Relaxed structures: Ag3BiSe4

One point defect at a time was put into Ag3BiSe4: Se vacancy (site 1 of 3); Ag vacancy (site 1 of 2). The perfect cell has 32 atoms. Its lattice was held, and the atoms relaxed.

A neutral Se vacancy (site 1 of 3) in Ag3BiSe4 (Pmn21), 32-atom cell, relaxed in r2SCAN:
31
Lattice="0 7.4918 7.0901 0 -7.4918 7.0901 8.5252 0 -7.0901" pbc="T T T"
Se 7.316 4.658 -1.212
Se 6.212 -2.537 -0.811
Se 4.553 1.282 -0.769
Ag 6.221 -5.11 -0.08
Bi 4.054 -1.221 0.127
Ag 6.578 2.596 0.245
Se 6.425 -5.258 2.566
Se 2.1 2.234 2.566
Se 0 -1.193 2.706
Se 4.585 -1.074 2.768
Se 2.089 -4.69 2.862
Se 6.437 2.802 2.862
Ag 6.173 -2.913 3.51
Ag 2.352 4.579 3.51
Ag 4.151 -6.06 3.721
Ag 2.318 -2.133 3.657
Ag 4.374 1.432 3.721
Ag 6.208 5.359 3.657
Bi 0 1.202 3.936
Se 1.209 4.658 5.878
Se 0 -5.924 6.142
Se 2.313 -2.537 6.279
Se 3.972 1.282 6.321
Ag 0 -1.571 6.714
Ag 2.304 -5.11 7.01
Bi 4.471 -1.221 7.217
Ag 0 6.774 7.248
Ag 1.947 2.596 7.335
Se 0 0.843 7.43
Se 3.94 -1.074 9.858
Bi 0 1.168 10.449

A neutral Se vacancy (site 1 of 3) in Ag3BiSe4 (Pmn21), 32-atom cell, relaxed in PBEsol:
31
Lattice="0 7.3622 7.0558 0 -7.3622 7.0558 8.4077 0 -7.0558" pbc="T T T"
Se 7.153 4.655 -1.078
Se 6.182 -2.565 -0.847
Se 4.425 1.233 -0.844
Ag 6.153 -5.051 -0.002
Bi 3.97 -1.293 0.057
Ag 6.398 2.516 0.189
Se 6.323 -5.038 2.589
Se 2.085 2.324 2.589
Se 0 -1.133 2.718
Se 4.429 -1.089 2.73
Se 3.979 6.273 2.73
Se 2.091 -4.653 2.791
Se 6.317 2.71 2.791
Ag 4.132 -5.995 3.631
Ag 2.235 -2.172 3.634
Ag 4.276 1.367 3.631
Ag 6.173 5.19 3.634
Ag 6.063 -2.758 3.662
Ag 2.344 4.604 3.662
Bi 0 1.26 3.985
Se 1.255 4.655 5.977
Se 0 -5.792 6.093
Se 2.225 -2.565 6.209
Se 3.983 1.233 6.211
Ag 0 -1.467 6.596
Ag 2.255 -5.051 7.054
Bi 4.438 -1.293 7.113
Ag 2.01 2.516 7.244
Ag 0 6.711 7.265
Se 0 0.889 7.366
Bi 0 1.08 10.372

A neutral Ag vacancy (site 1 of 2) in Ag3BiSe4 (Pmn21), 32-atom cell, relaxed in r2SCAN:
31
Lattice="0 7.4918 7.0901 0 -7.4918 7.0901 8.5252 0 -7.0901" pbc="T T T"
Se 7.365 -2.85 -1.095
Se 4.122 1.289 -0.685
Bi 4.532 -1.257 0.095
Ag 6.414 2.449 0.105
Ag 6.657 -5.07 0.206
Se 0 -0.942 2.519
Se 6.345 -4.795 2.792
Se 4.127 -1.168 2.77
Se 6.324 2.569 2.763
Se 2.18 2.697 2.792
Se 4.398 6.324 2.77
Ag 1.953 -2.439 3.474
Ag 6.573 5.052 3.474
Ag 6.417 -2.255 3.611
Ag 2.108 5.237 3.611
Ag 4.298 -6.195 3.759
Ag 4.227 1.297 3.759
Bi 0 1.444 3.75
Se 1.161 -2.85 5.995
Se 0 -6.685 6.335
Se 6.193 -2.561 6.277
Se 2.332 4.931 6.277
Se 0 1.116 6.393
Se 4.403 1.289 6.405
Ag 0 5.763 7.026
Bi 3.994 -1.257 7.185
Ag 2.111 2.449 7.195
Ag 1.868 -5.07 7.296
Se 0 -1.11 9.619
Se 2.201 2.569 9.853
Bi 0 1.252 10.784

A neutral Ag vacancy (site 1 of 2) in Ag3BiSe4 (Pmn21), 32-atom cell, relaxed in PBEsol:
31
Lattice="0 7.3622 7.0558 0 -7.3622 7.0558 8.4077 0 -7.0558" pbc="T T T"
Se 7.207 -2.655 -0.952
Se 4.082 1.28 -0.747
Bi 4.444 -1.291 0.069
Ag 6.349 2.382 0.07
Ag 6.496 -4.91 0.165
Se 0 -1.028 2.562
Se 6.175 -4.739 2.72
Se 6.21 2.546 2.685
Se 2.232 2.623 2.72
Se 4.056 -1.177 2.772
Se 4.351 6.185 2.772
Ag 1.934 -2.418 3.607
Ag 6.304 -2.266 3.569
Ag 6.474 4.944 3.607
Ag 2.103 5.096 3.569
Ag 4.194 -6.114 3.703
Ag 4.213 1.248 3.703
Bi 0 1.416 3.731
Se 1.201 -2.655 6.104
Se 6.21 -2.54 6.202
Se 2.197 4.822 6.202
Se 0 -6.439 6.342
Se 4.326 1.28 6.309
Se 0 1.012 6.418
Bi 3.964 -1.291 7.125
Ag 2.059 2.382 7.126
Ag 0 5.829 7.067
Ag 1.911 -4.91 7.221
Se 0 -1.184 9.572
Se 2.197 2.546 9.741
Bi 0 1.229 10.698
